Relaxed structures from a DFT study of Ni substituting for Al at the coincidence interface of NiAl(110) with Ru(0001)

They can include metastable forms and reference structures, such as a clean host or a free molecule. Learned potentials proposed many of the starting structures, and made any amorphous part.

A periodic cell (Al55Ni57Ru60), relaxed in r2SCAN with the first 31 atoms held:
172
Lattice="0 8.0993 0 -11.4542 -4.0497 0 -1.27 0 22.9982" pbc="T T T"
Ru -9.828 -2.694 18.972
Ru -12.131 -1.323 18.952
Ru -7.493 -1.332 18.971
Ru -9.79 0.001 18.965
Ru -5.289 0.001 19.039
Ru -12.131 1.324 18.952
Ru -7.493 1.334 18.971
Ru -2.93 1.272 18.964
Ru -9.828 2.695 18.972
Ru -5.188 2.766 18.962
Ru -12.036 4.05 19.011
Ru -7.566 4.05 18.987
Ru -5.188 5.334 18.962
Ru -2.93 6.829 18.964
Ru -2.924 4.05 19.089
Al -11.429 -2.161 21.174
Al -8.602 -2.043 21.175
Ni -7.287 0.001 21.225
Ni -4.118 0.001 21.246
Ni -1.669 0.001 21.24
Al -5.777 1.871 21.181
Al -8.602 2.044 21.175
Al -11.429 2.162 21.174
Al -2.874 2.252 21.186
Ni -9.928 4.05 21.223
Ni -4.55 4.05 21.21
Ni -1.196 4.05 21.193
Al -2.874 5.849 21.186
Al -5.777 6.229 21.181
Ni -10.062 0.001 21.402
Ni -7.091 4.05 21.38
Ni -8.771 -2.046 0.237
Ni -5.892 -2.005 0.241
Al -4.447 0.001 0.221
Ni -8.77 2.049 0.237
Ni -5.892 2.008 0.241
Ni -3.032 2.036 0.211
Ni -0.177 2.038 0.207
Al -10.223 4.05 0.206
Al -1.606 4.05 0.219
Ni -3.03 6.068 0.211
Ni -0.18 6.065 0.207
Al -10.209 0.003 0.301
Al -7.329 0.001 0.28
Al -1.609 0.003 0.307
Al -7.322 4.052 0.265
Al -4.453 4.052 0.316
Al -10.203 -2.027 2.272
Al -7.335 -2.024 2.281
Ni -8.765 0.002 2.284
Ni -5.889 0.002 2.271
Ni -3.043 0.003 2.288
Ni -0.17 0.002 2.286
Al -10.202 2.032 2.272
Al -7.334 2.028 2.281
Al -4.462 2.024 2.276
Al -1.603 2.027 2.271
Ni -8.774 4.052 2.26
Ni -5.9 4.052 2.296
Ni -3.021 4.052 2.291
Ni -0.189 4.052 2.273
Al -4.462 6.08 2.276
Al -1.603 6.077 2.272
Ni -11.623 -2.028 4.315
Ni -8.773 -2.021 4.314
Al -10.201 0.001 4.294
Al -7.321 0.001 4.303
Al -4.475 0.001 4.315
Al -1.602 0.001 4.311
Ni -11.622 2.028 4.314
Ni -8.773 2.022 4.313
Ni -5.899 2.033 4.308
Ni -3.036 2.022 4.308
Al -10.193 4.05 4.305
Al -7.346 4.051 4.307
Al -4.461 4.051 4.312
Al -1.607 4.051 4.302
Ni -5.899 6.068 4.306
Ni -3.036 6.079 4.308
Al -7.338 -2.029 6.333
Ni -11.669 0 6.282
Ni -8.734 -0.001 6.281
Ni -3.045 -0.001 6.331
Al -7.339 2.03 6.334
Al -4.464 2.021 6.342
Al -1.601 2.019 6.341
Ni -11.594 4.049 6.332
Ni -8.802 4.049 6.338
Ni -5.899 4.049 6.321
Ni -3.017 4.049 6.343
Al -4.465 6.078 6.341
Al -1.601 6.08 6.341
Al -10.201 -1.973 6.381
Ni -5.904 0 6.367
Al -10.2 1.973 6.38
Ni -10.205 -0.001 8.239
Al -1.587 -0.001 8.301
Al -4.461 4.049 8.317
Al -7.352 4.051 8.313
Ni -11.624 -2.03 8.409
Ni -8.778 -2.046 8.393
Al -7.414 0.002 8.355
Al -4.439 0.003 8.392
Ni -11.619 2.031 8.409
Ni -8.782 2.05 8.394
Ni -5.912 1.995 8.366
Ni -3.017 2.05 8.391
Al -10.211 4.052 8.397
Al -1.533 4.052 8.378
Ni -5.91 6.108 8.366
Ni -3.021 6.052 8.39
Ni -8.92 0.006 10.246
Ni -5.912 4.053 10.19
Ni -2.851 0.005 10.324
Al -10.167 -2.197 10.406
Al -7.325 -1.948 10.431
Ni -11.375 0.007 10.354
Ni -5.943 0.003 10.354
Al -4.505 1.937 10.423
Al -7.326 1.956 10.431
Al -10.166 2.208 10.409
Al -1.614 2.249 10.419
Ni -11.844 4.055 10.386
Ni -8.6 4.055 10.394
Ni -3.249 4.053 10.401
Al -1.617 5.861 10.416
Al -4.503 6.169 10.424
Ru -10.49 4.055 12.541
Ru -1.401 4.057 12.51
Ru -10.569 -1.27 12.637
Ru -5.946 -1.346 12.622
Ru -8.183 0.005 12.583
Ru -3.723 0.007 12.618
Ru -10.568 1.279 12.639
Ru -1.366 1.287 12.642
Ru -5.946 1.355 12.623
Ru -8.277 2.738 12.636
Ru -3.629 2.715 12.639
Ru -5.953 4.056 12.636
Ru -8.277 5.371 12.636
Ru -3.63 5.392 12.642
Ru -1.364 6.82 12.639
Ru -9.801 -2.688 14.733
Ru -12.091 -1.347 14.715
Ru -7.5 -1.347 14.737
Ru -9.762 0.004 14.723
Ru -2.92 1.346 14.722
Ru -12.091 1.354 14.715
Ru -7.499 1.355 14.739
Ru -9.803 2.696 14.733
Ru -5.203 2.714 14.726
Ru -7.5 4.055 14.719
Ru -5.204 5.395 14.729
Ru -2.92 6.761 14.72
Ru -5.229 0.004 14.75
Ru -12.064 4.052 14.778
Ru -2.924 4.052 14.774
Ru -3.706 0.002 16.837
Ru -10.535 4.051 16.843
Ru -1.393 4.052 16.814
Ru -5.964 -1.355 16.86
Ru -10.557 -1.337 16.873
Ru -8.254 0 16.875
Ru -10.557 1.338 16.875
Ru -1.386 1.345 16.882
Ru -5.962 1.358 16.861
Ru -8.266 2.703 16.863
Ru -3.669 2.698 16.877
Ru -5.992 4.05 16.885
Ru -8.265 5.399 16.865
Ru -3.668 5.404 16.878
Ru -1.386 6.757 16.88

A periodic cell (Al55Ni57Ru60), relaxed in r2SCAN with the first 31 atoms held:
172
Lattice="0 8.0993 0 -11.4542 -4.0497 0 -1.27 0 22.9982" pbc="T T T"
Ru -9.828 -2.694 18.972
Ru -12.131 -1.323 18.952
Ru -7.493 -1.332 18.971
Ru -9.79 0.001 18.965
Ru -5.289 0.001 19.039
Ru -12.131 1.324 18.952
Ru -7.493 1.334 18.971
Ru -2.93 1.272 18.964
Ru -9.828 2.695 18.972
Ru -5.188 2.766 18.962
Ru -12.036 4.05 19.011
Ru -7.566 4.05 18.987
Ru -5.188 5.334 18.962
Ru -2.93 6.829 18.964
Ru -2.924 4.05 19.089
Al -11.429 -2.161 21.174
Al -8.602 -2.043 21.175
Ni -7.287 0.001 21.225
Ni -4.118 0.001 21.246
Ni -1.669 0.001 21.24
Al -5.777 1.871 21.181
Al -8.602 2.044 21.175
Al -11.429 2.162 21.174
Al -2.874 2.252 21.186
Ni -9.928 4.05 21.223
Ni -4.55 4.05 21.21
Ni -1.196 4.05 21.193
Al -2.874 5.849 21.186
Al -5.777 6.229 21.181
Ni -10.062 0.001 21.402
Ni -7.091 4.05 21.38
Ni -8.763 -2.062 0.239
Ni -5.883 -2.021 0.241
Al -4.44 -0.013 0.221
Ni -8.765 2.032 0.236
Ni -5.886 1.993 0.239
Ni -3.023 2.021 0.208
Ni -0.175 2.022 0.208
Al -10.217 4.036 0.205
Al -1.6 4.037 0.219
Ni -0.17 6.049 0.205
Ni -3.028 6.052 0.21
Al -10.203 -0.018 0.302
Al -7.322 -0.017 0.28
Al -1.604 -0.018 0.306
Al -7.315 4.035 0.265
Al -4.447 4.032 0.316
Al -10.191 -2.062 2.272
Al -7.319 -2.058 2.28
Ni -8.752 -0.034 2.287
Ni -5.873 -0.032 2.268
Ni -3.028 -0.034 2.291
Al -10.191 1.997 2.269
Al -7.319 1.994 2.275
Al -4.447 1.989 2.275
Al -1.593 1.992 2.271
Ni -8.762 4.018 2.257
Ni -5.887 4.015 2.298
Ni -3.009 4.016 2.288
Ni -0.178 4.016 2.277
Al -4.448 6.045 2.279
Al -1.594 6.041 2.267
Ni -0.158 8.065 2.283
Ni -11.612 -2.074 4.308
Ni -8.749 -2.065 4.31
Al -10.185 -0.049 4.297
Al -7.302 -0.049 4.303
Al -4.452 -0.05 4.313
Al -1.581 -0.049 4.317
Ni -11.615 1.976 4.299
Ni -8.748 1.971 4.292
Ni -5.88 1.982 4.307
Ni -3.016 1.973 4.31
Al -10.176 4.001 4.305
Al -7.329 4.002 4.31
Al -4.443 4.001 4.31
Al -1.589 4 4.306
Ni -5.879 6.019 4.312
Ni -3.013 6.027 4.314
Al -10.178 -2.097 6.341
Al -7.312 -2.093 6.335
Ni -11.619 -0.07 6.314
Ni -8.741 -0.071 6.31
Ni -3.016 -0.067 6.338
Al -10.182 1.959 6.318
Al -7.31 1.959 6.323
Al -4.441 1.957 6.344
Al -1.579 1.957 6.345
Ni -5.875 3.985 6.324
Ni -2.999 3.985 6.335
Al -4.435 6.013 6.346
Ni -5.867 -0.065 6.353
Ni -11.58 3.983 6.357
Ni -8.768 3.985 6.356
Al -1.573 6.01 6.353
Al -10.185 -0.07 8.285
Al -7.319 -0.087 8.347
Al -1.561 -0.079 8.318
Ni -8.741 1.924 8.303
Al -7.321 3.967 8.326
Al -4.433 3.974 8.323
Ni -11.591 -2.115 8.395
Ni -8.753 -2.127 8.376
Al -4.412 -0.069 8.4
Ni -11.584 1.926 8.388
Ni -5.886 1.924 8.376
Ni -2.995 1.968 8.393
Al -1.567 3.98 8.387
Ni -5.866 6.019 8.365
Ni -2.996 5.987 8.412
Al -10.17 3.918 8.482
Ni -8.852 -0.09 10.231
Ni -5.88 3.932 10.207
Ni -2.811 -0.079 10.344
Al -10.137 -2.259 10.425
Al -7.275 -2.031 10.425
Ni -11.335 -0.057 10.368
Ni -5.937 -0.042 10.367
Al -7.396 1.887 10.418
Al -4.462 1.861 10.425
Ni -10.052 2.144 10.413
Al -1.575 2.188 10.409
Ni -11.808 3.998 10.415
Ni -8.553 4.036 10.418
Ni -3.213 4.013 10.407
Al -1.502 5.809 10.423
Al -4.489 6.111 10.43
Ru -10.49 4.053 12.54
Ru -1.408 4.052 12.52
Ru -10.581 -1.264 12.633
Ru -5.959 -1.343 12.63
Ru -8.207 0.019 12.597
Ru -3.74 0.018 12.615
Ru -10.592 1.305 12.597
Ru -5.958 1.366 12.613
Ru -8.295 2.739 12.63
Ru -3.647 2.719 12.639
Ru -5.974 4.083 12.644
Ru -8.289 5.389 12.645
Ru -1.386 6.825 12.643
Ru -1.38 1.286 12.652
Ru -3.638 5.391 12.651
Ru -9.811 -2.684 14.736
Ru -12.1 -1.345 14.716
Ru -7.512 -1.338 14.739
Ru -9.782 0.02 14.704
Ru -2.931 1.35 14.722
Ru -12.095 1.355 14.705
Ru -7.508 1.364 14.738
Ru -9.811 2.698 14.736
Ru -5.215 2.722 14.721
Ru -7.513 4.062 14.722
Ru -5.211 5.402 14.738
Ru -2.933 6.766 14.727
Ru -5.239 0.013 14.752
Ru -12.069 4.054 14.776
Ru -2.929 4.055 14.774
Ru -3.71 0.005 16.837
Ru -10.54 4.054 16.843
Ru -1.396 4.056 16.814
Ru -5.969 -1.35 16.862
Ru -10.561 -1.332 16.871
Ru -8.262 0.005 16.876
Ru -10.564 1.341 16.874
Ru -1.39 1.346 16.882
Ru -5.968 1.363 16.86
Ru -8.27 2.706 16.864
Ru -3.674 2.7 16.877
Ru -5.997 4.053 16.884
Ru -8.27 5.403 16.867
Ru -3.672 5.405 16.879
Ru -1.391 6.758 16.881

A slab (Al55Ni57Ru60), relaxed in r2SCAN with the first 31 atoms held:
172
Lattice="0 8.0993 0 -11.4542 -4.0497 0 0 0 33.82" pbc="T T F"
Ru -9.828 -2.691 12.832
Ru -7.493 -1.33 12.831
Ru -9.79 0.003 12.825
Ru -7.493 1.337 12.831
Ru -2.93 1.274 12.824
Ru -9.828 2.698 12.832
Ru -0.677 2.729 12.812
Ru -5.188 2.769 12.822
Ru -7.566 4.053 12.847
Ru -5.188 5.337 12.822
Ru -0.677 5.376 12.812
Ru -2.93 6.832 12.824
Ru -5.289 0.003 12.898
Ru -0.582 0.003 12.871
Ru -2.924 4.053 12.949
Al -11.429 -2.158 15.034
Al -8.602 -2.04 15.035
Al -5.777 -1.868 15.041
Al -5.777 1.874 15.041
Al -8.602 2.047 15.035
Al -11.429 2.165 15.034
Al -2.874 2.255 15.046
Al -2.874 5.851 15.046
Ni -7.287 0.003 15.085
Ni -4.118 0.003 15.106
Ni -1.669 0.003 15.1
Ni -9.928 4.053 15.083
Ni -4.55 4.053 15.07
Ni -1.196 4.053 15.053
Ni -7.091 4.053 15.24
Ni -10.062 0.003 15.262
Ru -8.252 -2.699 6.513
Ru -5.961 -1.35 6.513
Ru -10.545 -1.343 6.512
Ru -8.248 0.006 6.511
Ru -3.679 0.006 6.516
Ru -10.545 1.35 6.512
Ru -5.961 1.357 6.514
Ru -1.383 1.356 6.515
Ru -8.252 2.706 6.512
Ru -3.671 2.697 6.515
Ru -10.537 4.055 6.504
Ru -5.963 4.056 6.518
Ru -1.384 4.056 6.509
Ru -3.672 5.409 6.515
Ru -1.383 6.751 6.515
Ru -9.795 -2.693 8.586
Ru -7.506 -1.347 8.592
Ru -9.793 0.003 8.574
Ru -5.219 0.003 8.579
Ru -0.631 0.003 8.586
Ru -7.505 1.354 8.593
Ru -2.922 1.354 8.585
Ru -9.796 2.699 8.585
Ru -5.214 2.706 8.591
Ru -0.631 2.7 8.581
Ru -7.505 4.052 8.574
Ru -2.928 4.053 8.588
Ru -5.214 5.4 8.594
Ru -0.631 5.406 8.581
Ru -2.923 6.752 8.584
Ru -8.268 -2.7 10.733
Ru -10.56 -1.337 10.742
Ru -5.967 -1.349 10.73
Ru -8.264 0.003 10.732
Ru -3.708 0.003 10.7
Ru -10.56 1.343 10.741
Ru -1.39 1.346 10.745
Ru -5.967 1.355 10.729
Ru -8.268 2.707 10.734
Ru -3.672 2.702 10.743
Ru -10.546 4.053 10.699
Ru -5.995 4.053 10.741
Ru -1.402 4.053 10.68
Ru -3.672 5.404 10.742
Ru -1.39 6.76 10.745
Ni -10.043 -2.045 17.096
Ni -7.159 -2.002 17.098
Al -8.601 0.003 17.136
Al -5.715 0.003 17.074
Al -0.04 0.003 17.058
Ni -7.159 2.008 17.098
Ni -4.3 2.038 17.064
Ni -1.449 2.039 17.062
Ni -10.042 2.052 17.096
Al -8.59 4.053 17.119
Al -2.874 4.053 17.073
Ni -4.3 6.068 17.064
Ni -1.449 6.067 17.062
Al -2.879 0.003 17.16
Al -5.723 4.053 17.169
Al -0.025 4.053 17.156
Al -8.601 -2.022 19.128
Al -5.726 -2.018 19.131
Ni -10.041 0.003 19.142
Ni -7.155 0.003 19.114
Ni -4.31 0.004 19.14
Ni -1.439 0.003 19.131
Al -8.601 2.029 19.128
Al -5.726 2.025 19.13
Al -2.874 2.028 19.123
Al -0.022 2.024 19.126
Ni -10.045 4.053 19.102
Ni -7.166 4.053 19.146
Ni -4.287 4.053 19.129
Ni -1.458 4.053 19.127
Al -2.874 6.078 19.123
Al -0.022 6.082 19.125
Ni -10.034 -2.019 21.148
Ni -10.035 2.026 21.148
Ni -7.17 -2.024 21.15
Al -8.597 0.003 21.153
Al -5.738 0.003 21.159
Al -2.873 0.004 21.159
Al -0.009 0.004 21.154
Ni -7.169 2.031 21.151
Ni -4.297 2.026 21.166
Ni -1.45 2.025 21.165
Al -8.609 4.053 21.152
Al -5.731 4.054 21.156
Al -2.872 4.053 21.154
Al -0.017 4.053 21.155
Ni -4.296 6.08 21.168
Ni -1.449 6.081 21.164
Al -8.602 -2.021 23.171
Al -5.739 -2.014 23.17
Ni -10.036 0.004 23.192
Ni -7.174 0.004 23.192
Ni -4.289 0.004 23.189
Ni -1.457 0.005 23.188
Al -8.602 2.028 23.171
Al -5.739 2.022 23.17
Al -0.008 2.021 23.169
Al -2.873 2.073 23.211
Ni -10.029 4.053 23.191
Ni -7.168 4.054 23.191
Ni -4.323 4.054 23.168
Ni -1.423 4.054 23.169
Al -2.873 6.035 23.211
Al -0.009 6.086 23.17
Ni -10.037 -2.017 25.181
Ni -7.166 -2.023 25.18
Al -8.601 0.005 25.206
Al -5.725 0.004 25.208
Al -2.873 0.005 25.205
Al -0.023 0.005 25.207
Ni -10.038 2.026 25.181
Ni -7.164 2.032 25.18
Ni -4.309 2.034 25.183
Ni -1.437 2.034 25.183
Al -8.602 4.053 25.206
Al -5.709 4.054 25.185
Ni -2.873 4.054 25.16
Al -0.039 4.054 25.186
Ni -4.31 6.074 25.183
Ni -1.438 6.075 25.183
Ni -10.042 0.005 27.108
Ni -7.169 0.004 27.117
Ni -4.297 0.004 27.123
Ni -1.45 0.005 27.123
Ni -10.034 4.055 27.117
Ni -7.159 4.054 27.107
Ni -4.317 4.054 27.074
Ni -1.431 4.055 27.075
Al -2.875 2.056 27.242
Al -2.873 6.053 27.242
Al -8.601 -2.02 27.294
Al -5.732 -2.022 27.301
Al -8.601 2.03 27.293
Al -5.732 2.031 27.303
Al -0.016 2.032 27.302
Al -0.016 6.078 27.304

A slab (Al55Ni57Ru60), relaxed in r2SCAN with the first 31 atoms held:
172
Lattice="0 8.0993 0 -11.4542 -4.0497 0 0 0 33.82" pbc="T T F"
Ru -9.828 -2.691 12.832
Ru -7.493 -1.33 12.831
Ru -9.79 0.003 12.825
Ru -7.493 1.337 12.831
Ru -2.93 1.274 12.824
Ru -9.828 2.698 12.832
Ru -0.677 2.729 12.812
Ru -5.188 2.769 12.822
Ru -7.566 4.053 12.847
Ru -5.188 5.337 12.822
Ru -0.677 5.376 12.812
Ru -2.93 6.832 12.824
Ru -5.289 0.003 12.898
Ru -0.582 0.003 12.871
Ru -2.924 4.053 12.949
Al -11.429 -2.158 15.034
Al -8.602 -2.04 15.035
Al -5.777 -1.868 15.041
Al -5.777 1.874 15.041
Al -8.602 2.047 15.035
Al -11.429 2.165 15.034
Al -2.874 2.255 15.046
Al -2.874 5.851 15.046
Ni -7.287 0.003 15.085
Ni -4.118 0.003 15.106
Ni -1.669 0.003 15.1
Ni -9.928 4.053 15.083
Ni -4.55 4.053 15.07
Ni -1.196 4.053 15.053
Ni -7.091 4.053 15.24
Ni -10.062 0.003 15.262
Ru -8.252 -2.699 6.513
Ru -5.961 -1.351 6.513
Ru -10.544 -1.344 6.512
Ru -8.248 0.006 6.511
Ru -3.679 0.006 6.516
Ru -10.544 1.35 6.513
Ru -5.961 1.357 6.514
Ru -1.382 1.355 6.516
Ru -8.252 2.706 6.512
Ru -3.671 2.697 6.515
Ru -10.537 4.055 6.505
Ru -5.963 4.056 6.519
Ru -1.384 4.055 6.509
Ru -3.672 5.409 6.515
Ru -1.382 6.751 6.516
Ru -9.795 -2.693 8.586
Ru -7.506 -1.347 8.592
Ru -9.792 0.002 8.575
Ru -5.219 0.003 8.579
Ru -0.631 0.003 8.587
Ru -7.505 1.353 8.593
Ru -2.922 1.353 8.586
Ru -9.795 2.699 8.586
Ru -5.213 2.706 8.592
Ru -0.631 2.7 8.581
Ru -7.505 4.052 8.574
Ru -2.928 4.053 8.588
Ru -5.214 5.4 8.594
Ru -0.631 5.406 8.581
Ru -2.923 6.752 8.584
Ru -8.268 -2.701 10.733
Ru -10.56 -1.337 10.742
Ru -5.967 -1.349 10.73
Ru -8.264 0.003 10.733
Ru -3.708 0.003 10.7
Ru -10.56 1.343 10.741
Ru -1.39 1.345 10.745
Ru -5.967 1.355 10.729
Ru -8.268 2.706 10.734
Ru -3.672 2.701 10.743
Ru -10.546 4.053 10.699
Ru -5.995 4.053 10.741
Ru -1.402 4.053 10.68
Ru -3.672 5.404 10.742
Ru -1.389 6.759 10.745
Ni -10.042 -2.045 17.092
Ni -7.16 -2.002 17.094
Al -8.601 0.003 17.135
Al -5.716 0.003 17.073
Al -0.039 0.003 17.057
Ni -7.159 2.008 17.096
Ni -4.301 2.037 17.067
Ni -1.45 2.038 17.064
Ni -10.042 2.052 17.093
Al -8.59 4.053 17.119
Al -2.874 4.053 17.076
Ni -4.299 6.068 17.067
Ni -1.449 6.068 17.064
Al -2.879 0.003 17.159
Al -5.722 4.053 17.171
Al -0.026 4.053 17.157
Al -8.602 -2.022 19.126
Al -5.728 -2.019 19.127
Ni -10.039 0.003 19.14
Ni -7.155 0.003 19.113
Ni -4.311 0.003 19.135
Ni -1.438 0.003 19.126
Al -8.601 2.028 19.129
Al -5.73 2.026 19.13
Al -2.873 2.029 19.124
Al -0.02 2.025 19.123
Ni -10.046 4.053 19.102
Ni -7.168 4.053 19.143
Ni -4.288 4.053 19.139
Ni -1.457 4.053 19.136
Al -2.874 6.077 19.124
Al -0.018 6.081 19.125
Ni -10.038 -2.019 21.146
Ni -7.166 -2.024 21.148
Al -8.597 0.004 21.148
Al -8.609 4.052 21.147
Al -5.738 0.003 21.158
Al -2.873 0.003 21.156
Al -0.009 0.004 21.153
Ni -10.037 2.025 21.156
Ni -7.168 2.031 21.158
Ni -4.301 2.027 21.16
Ni -1.443 2.026 21.161
Al -5.733 4.053 21.16
Al -2.872 4.053 21.167
Al -0.015 4.052 21.159
Ni -4.303 6.079 21.163
Ni -1.445 6.08 21.158
Al -8.602 -2.021 23.153
Al -5.738 -2.022 23.177
Ni -10.027 0.003 23.193
Ni -7.175 0.003 23.19
Ni -4.304 0.003 23.195
Ni -1.442 0.004 23.194
Al -8.602 2.028 23.17
Al -5.736 2.028 23.172
Al -2.87 2.028 23.186
Al -0.01 2.028 23.176
Ni -10.028 4.052 23.189
Ni -7.177 4.053 23.192
Ni -4.303 4.054 23.2
Ni -1.443 4.052 23.201
Al -2.877 6.078 23.186
Al -0.012 6.078 23.172
Ni -10.037 -2.021 25.156
Ni -7.165 -2.022 25.156
Al -8.601 -0.018 25.224
Al -5.742 0.01 25.208
Al -2.873 0.003 25.218
Ni -10.027 2.027 25.164
Ni -7.176 2.028 25.164
Ni -4.307 2.028 25.184
Ni -1.43 2.028 25.208
Al -5.743 4.046 25.209
Al -8.601 4.074 25.224
Al -2.874 4.053 25.223
Al -0.005 4.059 25.21
Ni -4.318 6.078 25.208
Ni -1.441 6.077 25.184
Al -0.006 8.096 25.208
Ni -8.601 -2.022 27.132
Ni -10.028 0.021 27.12
Ni -7.176 0.021 27.117
Ni -4.316 -0.006 27.124
Ni -1.431 0.013 27.125
Ni -10.028 4.035 27.117
Ni -7.173 4.035 27.119
Ni -1.43 4.043 27.128
Ni -4.319 4.063 27.127
Al -11.369 -2.023 27.305
Al -5.834 -2.02 27.304
Al -8.601 2.029 27.283
Al -5.749 2.027 27.296
Al -2.876 2.027 27.306
Al -2.872 6.078 27.306
Al 0.001 6.078 27.297
